Relaxed structures from a DFT study of Ir on Cu's site at the 1/2⟨110⟩ edge dislocation in Cu (Fm-3m)

They can include metastable forms and reference structures, such as a clean host or a free molecule. Learned potentials proposed many of the starting structures, and made any amorphous part.

The defect in the dipole's cell (Cu743Ir), relaxed in PBEsol with the first 506 atoms held:
744
Lattice="39.2928 0 0 0.0652 24.6673 2.1821 0 0 8.7284" pbc="T T T"
Cu 5.089 1.185 0.643
Cu 7.713 1.241 0.63
Cu 12.999 1.242 0.629
Cu 15.63 1.194 0.639
Cu 10.354 1.254 0.627
Cu 18.799 7.198 0.646
Cu 23.487 0.863 0.704
Cu 20.872 0.974 0.684
Cu 2.47 1.083 0.664
Cu 18.251 1.096 0.66
Cu 4.413 7.314 0.707
Cu 16.393 7.328 0.745
Cu 6.801 7.376 0.841
Cu 14.007 7.36 0.882
Cu 9.194 7.347 0.952
Cu 11.606 7.337 0.968
Cu 11.69 3.262 1.247
Cu 1.09 3.043 1.344
Cu 19.637 3.057 1.338
Cu 3.714 3.163 1.313
Cu 6.355 3.248 1.277
Cu 14.358 3.248 1.267
Cu 17.007 3.177 1.303
Cu 9.016 3.266 1.251
Cu 25.071 9.005 1.345
Cu 27.552 8.967 1.328
Cu 30.038 8.955 1.322
Cu 32.524 8.962 1.328
Cu 35.009 8.998 1.342
Cu 22.25 2.94 1.364
Cu 24.846 2.852 1.379
Cu 22.6 9.085 1.366
Cu 37.483 9.075 1.36
Cu 0.648 9.191 1.385
Cu 20.147 9.207 1.397
Cu 3.089 9.328 1.43
Cu 17.708 9.346 1.448
Cu 22.742 15.31 1.433
Cu 5.526 9.432 1.498
Cu 15.269 9.433 1.52
Cu 20.303 15.45 1.482
Cu 2.964 15.559 1.514
Cu 5.437 15.64 1.531
Cu 15.375 15.643 1.532
Cu 17.848 15.568 1.511
Cu 7.921 15.679 1.546
Cu 12.893 15.679 1.548
Cu 10.399 9.442 1.607
Cu 12.832 9.444 1.587
Cu 7.966 9.455 1.571
Cu 10.407 15.689 1.554
Cu 10.356 5.27 1.825
Cu 13.034 5.269 1.841
Cu 4.961 5.233 1.935
Cu 15.742 5.24 1.909
Cu 7.671 5.276 1.856
Cu 21.044 5.02 2.031
Cu 38.989 5.01 2.039
Cu 2.3 5.124 2.001
Cu 18.425 5.138 1.986
Cu 28.745 4.833 2.072
Cu 31.298 4.831 2.073
Cu 23.625 4.925 2.056
Cu 26.189 4.862 2.068
Cu 33.853 4.858 2.071
Cu 36.414 4.918 2.061
Cu 23.883 11.112 2.106
Cu 26.346 11.054 2.075
Cu 21.429 11.22 2.137
Cu 1.818 11.341 2.164
Cu 18.982 11.357 2.171
Cu 4.266 11.46 2.203
Cu 6.72 11.522 2.248
Cu 16.533 11.468 2.212
Cu 21.652 17.459 2.234
Cu 22.181 23.559 2.213
Cu 19.561 23.681 2.189
Cu 3.9 23.779 2.171
Cu 16.947 23.789 2.17
Cu 6.506 23.856 2.16
Cu 9.114 23.892 2.158
Cu 11.727 23.894 2.159
Cu 14.338 23.862 2.16
Cu 9.175 11.532 2.286
Cu 11.625 11.528 2.291
Cu 14.078 11.518 2.26
Cu 19.193 17.585 2.266
Cu 4.123 17.67 2.273
Cu 6.636 17.729 2.274
Cu 14.188 17.732 2.275
Cu 16.699 17.677 2.273
Cu 9.154 17.755 2.276
Cu 11.671 17.755 2.277
Cu 3.779 1.138 2.835
Cu 6.399 1.22 2.817
Cu 14.316 1.224 2.814
Cu 16.941 1.15 2.831
Cu 9.031 1.251 2.81
Cu 11.678 1.251 2.809
Cu 24.998 6.94 2.784
Cu 27.512 6.899 2.781
Cu 30.03 6.886 2.78
Cu 32.547 6.896 2.782
Cu 35.064 6.934 2.784
Cu 22.495 7.017 2.787
Cu 37.572 7.008 2.784
Cu 0.765 7.115 2.794
Cu 20.02 7.13 2.805
Cu 3.209 7.248 2.841
Cu 22.18 0.915 2.877
Cu 19.562 1.036 2.854
Cu 17.591 7.269 2.869
Cu 22.69 13.235 2.871
Cu 20.244 13.369 2.907
Cu 3.01 13.484 2.937
Cu 17.794 13.494 2.938
Cu 5.608 7.36 2.953
Cu 15.2 7.36 2.996
Cu 5.47 13.57 2.965
Cu 7.936 13.607 2.993
Cu 10.403 13.612 3.007
Cu 12.869 13.604 2.997
Cu 15.334 13.572 2.97
Cu 20.692 19.578 3.042
Cu 18.099 19.684 3.009
Cu 5.306 19.753 2.991
Cu 7.864 19.8 2.985
Cu 10.417 19.815 2.985
Cu 12.971 19.803 2.987
Cu 15.529 19.76 2.993
Cu 12.81 7.347 3.118
Cu 7.995 7.365 3.088
Cu 10.399 7.336 3.155
Cu 7.683 3.263 3.444
Cu 10.353 3.264 3.428
Cu 13.026 3.259 3.437
Cu 20.946 2.996 3.534
Cu 39.077 2.984 3.539
Cu 2.4 3.104 3.512
Cu 18.324 3.12 3.504
Cu 5.032 3.214 3.477
Cu 15.685 3.222 3.467
Cu 23.833 9.04 3.537
Cu 26.311 8.982 3.518
Cu 28.795 8.958 3.506
Cu 31.281 8.956 3.506
Cu 33.767 8.975 3.517
Cu 36.248 9.031 3.533
Cu 26.14 2.821 3.565
Cu 23.549 2.892 3.555
Cu 21.371 9.142 3.562
Cu 38.715 9.129 3.553
Cu 1.87 9.259 3.587
Cu 18.926 9.278 3.602
Cu 4.307 9.389 3.643
Cu 21.523 15.38 3.643
Cu 14.05 9.445 3.74
Cu 16.489 9.4 3.664
Cu 6.747 9.452 3.719
Cu 19.077 15.513 3.68
Cu 4.199 15.605 3.705
Cu 16.613 15.611 3.704
Cu 6.678 15.664 3.721
Cu 9.164 15.687 3.733
Cu 11.65 15.686 3.735
Cu 14.135 15.665 3.723
Cu 22.108 21.536 3.732
Cu 19.487 21.659 3.703
Cu 3.956 21.751 3.683
Cu 6.545 21.821 3.673
Cu 14.296 21.827 3.674
Cu 16.885 21.76 3.683
Cu 9.128 21.856 3.671
Cu 11.711 21.858 3.672
Cu 9.183 9.448 3.778
Cu 11.615 9.441 3.786
Cu 9.018 5.274 4.016
Cu 11.693 5.269 4.009
Cu 17.093 5.196 4.133
Cu 6.315 5.265 4.074
Cu 14.385 5.262 4.051
Cu 24.909 4.889 4.246
Cu 35.132 4.884 4.25
Cu 22.338 4.968 4.228
Cu 37.699 4.961 4.234
Cu 0.993 5.065 4.204
Cu 19.741 5.077 4.194
Cu 3.622 5.183 4.154
Cu 27.468 4.844 4.253
Cu 30.021 4.828 4.255
Cu 32.575 4.841 4.255
Cu 25.114 11.077 4.273
Cu 22.654 11.16 4.304
Cu 0.595 11.273 4.329
Cu 20.205 11.288 4.336
Cu 5.203 23.822 4.347
Cu 15.642 23.831 4.346
Cu 7.809 23.879 4.34
Cu 10.42 23.897 4.341
Cu 13.033 23.882 4.341
Cu 3.041 11.406 4.365
Cu 17.758 11.419 4.373
Cu 5.492 11.499 4.407
Cu 15.305 11.501 4.418
Cu 22.862 17.388 4.38
Cu 20.428 17.526 4.438
Cu 23.492 23.503 4.407
Cu 20.87 23.62 4.383
Cu 2.595 23.727 4.363
Cu 18.253 23.739 4.361
Cu 7.948 11.531 4.452
Cu 10.4 11.53 4.475
Cu 12.851 11.526 4.461
Cu 17.949 17.636 4.453
Cu 5.379 17.704 4.455
Cu 7.895 17.745 4.457
Cu 12.93 17.747 4.459
Cu 15.445 17.709 4.456
Cu 10.413 17.758 4.459
Cu 20.872 0.974 5.048
Cu 2.47 1.083 5.029
Cu 18.251 1.096 5.024
Cu 5.089 1.185 5.007
Cu 7.713 1.241 4.994
Cu 12.999 1.242 4.993
Cu 15.63 1.194 5.003
Cu 10.354 1.254 4.991
Cu 26.254 6.915 4.964
Cu 28.771 6.889 4.962
Cu 31.288 6.888 4.963
Cu 33.806 6.911 4.966
Cu 23.744 6.974 4.967
Cu 36.32 6.966 4.966
Cu 21.253 7.069 4.975
Cu 38.819 7.058 4.969
Cu 1.993 7.179 4.992
Cu 18.799 7.198 5.011
Cu 23.916 13.183 5.031
Cu 23.487 0.863 5.068
Cu 4.413 7.314 5.071
Cu 16.393 7.328 5.109
Cu 21.467 13.3 5.072
Cu 1.784 13.423 5.105
Cu 19.02 13.436 5.105
Cu 4.239 13.533 5.133
Cu 16.565 13.54 5.136
Cu 6.801 7.376 5.206
Cu 14.007 7.36 5.246
Cu 6.703 13.594 5.162
Cu 9.17 13.612 5.185
Cu 11.636 13.61 5.187
Cu 14.101 13.593 5.167
Cu 22.005 19.517 5.248
Cu 19.391 19.634 5.205
Cu 4.023 19.717 5.18
Cu 16.812 19.727 5.182
Cu 6.586 19.781 5.169
Cu 9.141 19.811 5.166
Cu 11.694 19.812 5.167
Cu 14.249 19.785 5.171
Cu 9.194 7.347 5.316
Cu 11.606 7.337 5.332
Cu 6.355 3.248 5.641
Cu 14.358 3.248 5.632
Cu 9.016 3.266 5.615
Cu 11.69 3.262 5.612
Cu 22.25 2.94 5.728
Cu 24.846 2.852 5.743
Cu 1.09 3.043 5.708
Cu 19.637 3.057 5.702
Cu 3.714 3.163 5.677
Cu 17.007 3.177 5.668
Cu 25.071 9.005 5.709
Cu 27.552 8.967 5.693
Cu 30.038 8.955 5.686
Cu 32.524 8.962 5.692
Cu 35.009 8.998 5.707
Cu 22.6 9.085 5.73
Cu 37.483 9.075 5.724
Cu 0.648 9.191 5.75
Cu 20.147 9.207 5.761
Cu 3.089 9.328 5.794
Cu 17.708 9.346 5.812
Cu 22.742 15.31 5.798
Cu 20.303 15.45 5.846
Cu 5.526 9.432 5.862
Cu 15.269 9.433 5.884
Cu 7.966 9.455 5.936
Cu 2.964 15.559 5.878
Cu 5.437 15.64 5.896
Cu 15.375 15.643 5.896
Cu 17.848 15.568 5.875
Cu 7.921 15.679 5.91
Cu 10.407 15.689 5.918
Cu 12.893 15.679 5.912
Cu 20.795 21.598 5.898
Cu 18.184 21.713 5.874
Cu 5.251 21.791 5.859
Cu 7.837 21.843 5.854
Cu 13.003 21.847 5.855
Cu 15.589 21.798 5.86
Cu 10.42 21.861 5.854
Cu 10.399 9.442 5.971
Cu 12.832 9.444 5.951
Cu 7.671 5.276 6.22
Cu 10.356 5.27 6.189
Cu 13.034 5.268 6.205
Cu 18.425 5.138 6.35
Cu 4.961 5.233 6.299
Cu 15.742 5.24 6.273
Cu 28.745 4.833 6.436
Cu 31.298 4.831 6.437
Cu 23.625 4.925 6.421
Cu 26.189 4.862 6.432
Cu 33.853 4.858 6.435
Cu 36.414 4.918 6.425
Cu 21.044 5.02 6.395
Cu 38.989 5.01 6.403
Cu 2.3 5.124 6.365
Cu 26.346 11.054 6.439
Cu 23.883 11.112 6.471
Cu 21.429 11.22 6.501
Cu 1.818 11.341 6.528
Cu 18.982 11.357 6.535
Cu 3.9 23.779 6.536
Cu 16.947 23.789 6.534
Cu 6.506 23.856 6.524
Cu 9.114 23.892 6.523
Cu 11.727 23.894 6.523
Cu 14.338 23.862 6.525
Cu 4.266 11.46 6.567
Cu 6.72 11.522 6.612
Cu 9.175 11.532 6.65
Cu 14.078 11.518 6.624
Cu 16.533 11.468 6.577
Cu 21.652 17.459 6.599
Cu 19.193 17.585 6.631
Cu 4.123 17.67 6.637
Cu 6.636 17.729 6.638
Cu 14.188 17.732 6.639
Cu 16.699 17.677 6.637
Cu 9.154 17.755 6.641
Cu 11.671 17.755 6.642
Cu 22.181 23.559 6.577
Cu 19.561 23.681 6.553
Cu 11.625 11.528 6.655
Cu 24.998 6.94 7.148
Cu 27.512 6.899 7.145
Cu 30.03 6.886 7.144
Cu 32.547 6.896 7.146
Cu 35.064 6.934 7.148
Cu 37.572 7.008 7.148
Cu 22.18 0.915 7.241
Cu 19.562 1.036 7.218
Cu 3.779 1.138 7.199
Cu 6.399 1.22 7.181
Cu 14.316 1.224 7.178
Cu 16.941 1.15 7.195
Cu 9.031 1.251 7.173
Cu 11.678 1.251 7.173
Cu 22.495 7.017 7.151
Cu 0.765 7.115 7.157
Cu 20.02 7.13 7.168
Cu 3.209 7.248 7.204
Cu 17.591 7.269 7.233
Cu 22.69 13.235 7.235
Cu 5.608 7.36 7.316
Cu 20.244 13.369 7.271
Cu 3.01 13.484 7.302
Cu 17.794 13.494 7.303
Cu 5.47 13.57 7.33
Cu 15.334 13.572 7.334
Cu 7.864 19.8 7.349
Cu 10.417 19.815 7.349
Cu 15.2 7.36 7.36
Cu 7.936 13.607 7.357
Cu 10.403 13.612 7.371
Cu 12.869 13.604 7.362
Cu 20.692 19.578 7.406
Cu 18.099 19.684 7.374
Cu 5.306 19.753 7.355
Cu 12.971 19.803 7.351
Cu 15.529 19.76 7.357
Cu 10.399 7.336 7.519
Cu 12.809 7.347 7.482
Cu 7.995 7.365 7.452
Cu 5.032 3.214 7.841
Cu 15.685 3.222 7.83
Cu 7.683 3.263 7.808
Cu 10.353 3.264 7.792
Cu 13.026 3.259 7.801
Cu 26.14 2.821 7.929
Cu 23.549 2.892 7.919
Cu 20.946 2.996 7.898
Cu 39.077 2.984 7.902
Cu 2.4 3.104 7.875
Cu 18.324 3.12 7.868
Cu 23.833 9.04 7.901
Cu 26.311 8.982 7.882
Cu 28.795 8.958 7.869
Cu 31.281 8.956 7.869
Cu 33.767 8.975 7.881
Cu 36.248 9.031 7.896
Cu 21.371 9.142 7.926
Cu 38.715 9.129 7.917
Cu 1.87 9.259 7.951
Cu 18.926 9.278 7.965
Cu 4.307 9.389 8.007
Cu 16.489 9.4 8.028
Cu 21.523 15.379 8.007
Cu 19.077 15.513 8.045
Cu 3.956 21.751 8.048
Cu 6.545 21.821 8.037
Cu 14.296 21.827 8.038
Cu 16.885 21.76 8.048
Cu 9.128 21.856 8.036
Cu 11.711 21.858 8.036
Cu 9.183 9.448 8.142
Cu 14.05 9.445 8.104
Cu 6.747 9.452 8.083
Cu 4.199 15.605 8.07
Cu 16.613 15.611 8.069
Cu 6.678 15.664 8.086
Cu 9.164 15.687 8.098
Cu 11.65 15.686 8.099
Cu 14.135 15.665 8.088
Cu 22.108 21.536 8.097
Cu 19.487 21.659 8.067
Cu 11.615 9.441 8.15
Cu 6.315 5.265 8.438
Cu 9.018 5.274 8.38
Cu 11.693 5.269 8.373
Cu 14.385 5.262 8.414
Cu 3.622 5.183 8.518
Cu 17.093 5.196 8.497
Cu 27.468 4.844 8.616
Cu 30.021 4.828 8.618
Cu 32.575 4.841 8.619
Cu 24.909 4.889 8.609
Cu 35.132 4.884 8.613
Cu 22.338 4.968 8.592
Cu 37.699 4.961 8.597
Cu 0.993 5.065 8.568
Cu 19.741 5.077 8.558
Cu 25.114 11.077 8.637
Cu 22.654 11.16 8.668
Cu 0.595 11.273 8.693
Cu 20.205 11.288 8.699
Cu 3.041 11.406 8.729
Cu 17.758 11.419 8.737
Cu 22.862 17.388 8.744
Cu 20.87 23.62 8.748
Cu 2.595 23.727 8.727
Cu 18.253 23.739 8.725
Cu 5.203 23.822 8.711
Cu 15.642 23.831 8.711
Cu 7.809 23.879 8.705
Cu 10.42 23.897 8.706
Cu 13.033 23.882 8.706
Cu 5.492 11.499 8.771
Cu 7.948 11.531 8.816
Cu 10.4 11.53 8.839
Cu 12.851 11.526 8.825
Cu 15.305 11.501 8.782
Cu 20.428 17.526 8.803
Cu 17.949 17.636 8.818
Cu 5.379 17.704 8.82
Cu 7.895 17.745 8.822
Cu 12.93 17.747 8.823
Cu 15.445 17.709 8.821
Cu 10.413 17.758 8.824
Cu 23.492 23.503 8.771
Cu 26.254 6.915 9.328
Cu 28.771 6.889 9.326
Cu 31.288 6.888 9.327
Cu 33.806 6.911 9.329
Cu 23.744 6.974 9.331
Cu 36.32 6.966 9.33
Cu 21.253 7.069 9.338
Cu 38.819 7.058 9.332
Cu 1.993 7.179 9.356
Cu 23.916 13.183 9.396
Cu 21.467 13.3 9.436
Cu 1.784 13.423 9.47
Cu 19.02 13.436 9.47
Cu 4.239 13.533 9.498
Cu 16.565 13.54 9.501
Cu 6.703 13.594 9.527
Cu 9.17 13.612 9.549
Cu 14.101 13.593 9.532
Cu 4.023 19.717 9.545
Cu 16.812 19.727 9.546
Cu 6.586 19.781 9.534
Cu 9.141 19.811 9.531
Cu 11.694 19.812 9.532
Cu 14.249 19.785 9.536
Cu 11.636 13.61 9.552
Cu 22.005 19.517 9.613
Cu 19.391 19.634 9.57
Cu 18.184 21.713 10.239
Cu 5.251 21.791 10.224
Cu 7.837 21.843 10.218
Cu 13.003 21.847 10.22
Cu 15.589 21.798 10.224
Cu 10.42 21.861 10.219
Cu 20.795 21.598 10.263
Cu 26.094 0.788 0.714
Cu 28.703 0.756 0.716
Cu 31.32 0.752 0.714
Cu 33.929 0.787 0.713
Cu 36.539 0.863 0.705
Cu 39.148 0.966 0.687
Cu 27.431 2.802 1.385
Cu 30.016 2.782 1.385
Cu 32.599 2.799 1.384
Cu 35.184 2.847 1.381
Cu 37.778 2.934 1.367
Cu 25.179 15.216 1.361
Cu 34.925 15.195 1.375
Cu 37.359 15.308 1.442
Cu 0.507 15.441 1.488
Cu 28.845 17.307 1.909
Cu 31.259 17.292 1.92
Cu 26.446 17.284 2.002
Cu 28.81 11.033 2.053
Cu 31.277 11.028 2.055
Cu 33.745 11.042 2.077
Cu 36.211 11.101 2.103
Cu 38.665 11.209 2.132
Cu 33.653 17.218 2.058
Cu 24.061 17.326 2.142
Cu 36.035 17.324 2.169
Cu 38.452 17.455 2.244
Cu 27.429 23.407 2.245
Cu 30.071 23.399 2.247
Cu 32.721 23.41 2.241
Cu 24.803 23.457 2.233
Cu 35.356 23.466 2.233
Cu 37.971 23.557 2.214
Cu 1.291 23.671 2.19
Cu 1.624 17.575 2.27
Cu 25.142 13.148 2.825
Cu 27.597 13.12 2.78
Cu 30.047 13.11 2.765
Cu 32.499 13.103 2.788
Cu 34.957 13.131 2.831
Cu 30.015 0.744 2.896
Cu 24.791 0.821 2.893
Cu 27.4 0.765 2.897
Cu 32.625 0.762 2.895
Cu 35.231 0.814 2.891
Cu 37.841 0.908 2.878
Cu 1.163 1.025 2.858
Cu 37.408 13.229 2.871
Cu 0.561 13.358 2.908
Cu 0.159 19.569 3.037
Cu 2.741 19.673 3.008
Cu 23.332 19.458 3.099
Cu 36.831 19.455 3.087
Cu 26.034 19.385 3.179
Cu 28.727 19.375 3.226
Cu 31.396 19.37 3.234
Cu 34.155 19.366 3.177
Cu 26.398 15.2 3.504
Cu 28.833 15.203 3.452
Cu 31.264 15.192 3.459
Cu 33.703 15.172 3.524
Cu 28.725 2.787 3.566
Cu 31.308 2.786 3.566
Cu 33.891 2.818 3.565
Cu 36.479 2.885 3.556
Cu 36.141 15.246 3.593
Cu 23.959 15.253 3.582
Cu 38.578 15.374 3.65
Cu 1.733 15.504 3.686
Cu 38.043 21.533 3.732
Cu 1.361 21.649 3.703
Cu 24.744 21.429 3.768
Cu 27.4 21.387 3.799
Cu 30.067 21.384 3.809
Cu 32.756 21.373 3.784
Cu 35.417 21.428 3.763
Cu 27.639 17.294 4.127
Cu 30.045 17.304 4.081
Cu 27.578 11.041 4.243
Cu 30.044 11.03 4.233
Cu 32.511 11.033 4.246
Cu 32.45 17.27 4.157
Cu 34.978 11.065 4.273
Cu 37.438 11.151 4.3
Cu 25.253 17.288 4.256
Cu 34.843 17.269 4.293
Cu 37.239 17.387 4.397
Cu 0.388 17.518 4.446
Cu 26.114 23.426 4.424
Cu 28.75 23.396 4.429
Cu 31.404 23.388 4.422
Cu 34.036 23.419 4.415
Cu 36.66 23.5 4.405
Cu 39.278 23.613 4.385
Cu 2.871 17.626 4.454
Cu 28.821 13.115 4.948
Cu 26.369 13.127 4.983
Cu 31.273 13.108 4.954
Cu 33.728 13.112 4.993
Cu 36.183 13.176 5.034
Cu 26.096 0.787 5.078
Cu 28.707 0.75 5.078
Cu 31.32 0.751 5.076
Cu 33.928 0.785 5.075
Cu 36.535 0.858 5.067
Cu 39.146 0.964 5.051
Cu 38.631 13.291 5.072
Cu 38.145 19.511 5.242
Cu 1.451 19.624 5.203
Cu 24.68 19.411 5.322
Cu 35.486 19.404 5.305
Cu 27.386 19.376 5.393
Cu 30.07 19.371 5.408
Cu 32.771 19.364 5.369
Cu 30.044 15.196 5.63
Cu 27.433 2.8 5.748
Cu 30.016 2.782 5.748
Cu 32.599 2.798 5.748
Cu 35.184 2.847 5.744
Cu 37.777 2.932 5.73
Cu 25.179 15.216 5.726
Cu 27.614 15.198 5.654
Cu 32.481 15.182 5.667
Cu 34.923 15.202 5.742
Cu 37.359 15.307 5.807
Cu 0.506 15.441 5.853
Cu 34.085 21.394 5.95
Cu 23.424 21.477 5.933
Cu 36.726 21.473 5.928
Cu 0.057 21.592 5.898
Cu 2.66 21.704 5.875
Cu 26.069 21.4 5.968
Cu 28.737 21.381 5.988
Cu 31.418 21.374 5.974
Cu 28.838 17.305 6.273
Cu 31.246 17.285 6.277
Cu 28.809 11.033 6.416
Cu 31.277 11.027 6.418
Cu 33.745 11.042 6.441
Cu 26.444 17.283 6.368
Cu 33.642 17.259 6.393
Cu 36.211 11.103 6.467
Cu 38.664 11.21 6.496
Cu 24.059 17.326 6.506
Cu 36.031 17.322 6.535
Cu 38.45 17.455 6.611
Cu 1.625 17.575 6.635
Cu 27.432 23.404 6.609
Cu 30.08 23.387 6.607
Cu 32.721 23.4 6.603
Cu 24.802 23.458 6.599
Cu 35.346 23.454 6.593
Cu 37.967 23.553 6.576
Cu 1.291 23.671 6.556
Cu 27.595 13.119 7.145
Cu 30.044 13.105 7.127
Cu 32.5 13.1 7.15
Cu 37.839 0.908 7.242
Cu 1.161 1.024 7.222
Cu 25.142 13.148 7.19
Cu 34.958 13.133 7.195
Cu 37.408 13.231 7.237
Cu 30.013 0.75 7.26
Cu 24.792 0.82 7.256
Cu 27.402 0.763 7.26
Cu 32.625 0.767 7.26
Cu 35.233 0.82 7.256
Cu 0.561 13.358 7.272
Cu 0.154 19.568 7.402
Cu 2.74 19.674 7.372
Cu 26.039 19.384 7.547
Cu 34.14 19.382 7.5
Cu 23.334 19.459 7.463
Cu 36.82 19.454 7.451
Cu 28.736 19.374 7.589
Cu 31.413 19.359 7.556
Cu 28.831 15.201 7.818
Cu 31.258 15.173 7.818
Cu 28.724 2.788 7.93
Cu 31.307 2.788 7.931
Cu 33.891 2.82 7.93
Cu 36.48 2.887 7.921
Cu 26.398 15.2 7.869
Cu 33.702 15.173 7.881
Cu 23.959 15.253 7.946
Cu 36.137 15.254 7.961
Cu 38.578 15.374 8.015
Cu 1.733 15.504 8.049
Cu 24.747 21.429 8.134
Cu 32.754 21.392 8.145
Cu 35.414 21.434 8.119
Cu 38.038 21.53 8.094
Cu 1.358 21.649 8.068
Cu 27.404 21.385 8.162
Cu 30.076 21.379 8.163
Cu 30.04 17.305 8.442
Cu 32.435 17.219 8.496
Cu 27.639 17.295 8.493
Cu 27.578 11.041 8.608
Cu 30.043 11.028 8.597
Cu 32.511 11.031 8.61
Cu 34.979 11.065 8.636
Cu 25.253 17.288 8.619
Cu 37.439 11.149 8.663
Cu 34.822 17.292 8.656
Cu 39.275 23.611 8.747
Cu 37.231 17.387 8.762
Cu 0.386 17.517 8.808
Cu 2.872 17.626 8.82
Cu 26.116 23.424 8.786
Cu 28.756 23.393 8.791
Cu 31.398 23.398 8.788
Cu 34.039 23.43 8.782
Cu 36.658 23.501 8.769
Cu 26.37 13.128 9.348
Cu 28.822 13.114 9.314
Cu 31.271 13.103 9.318
Cu 33.729 13.109 9.354
Cu 36.185 13.172 9.397
Cu 38.631 13.292 9.437
Cu 38.134 19.511 9.606
Cu 1.449 19.623 9.566
Cu 24.684 19.411 9.686
Ir 32.777 19.355 9.744
Cu 35.481 19.417 9.67
Cu 27.403 19.377 9.758
Cu 30.082 19.377 9.773
Cu 27.617 15.2 10.02
Cu 30.049 15.2 9.995
Cu 32.481 15.168 10.031
Cu 2.661 21.703 10.238
Cu 26.07 21.399 10.332
Cu 34.107 21.429 10.333
Cu 23.423 21.477 10.296
Cu 36.734 21.481 10.292
Cu 0.057 21.591 10.263
Cu 28.735 21.386 10.351
Cu 31.396 21.405 10.356
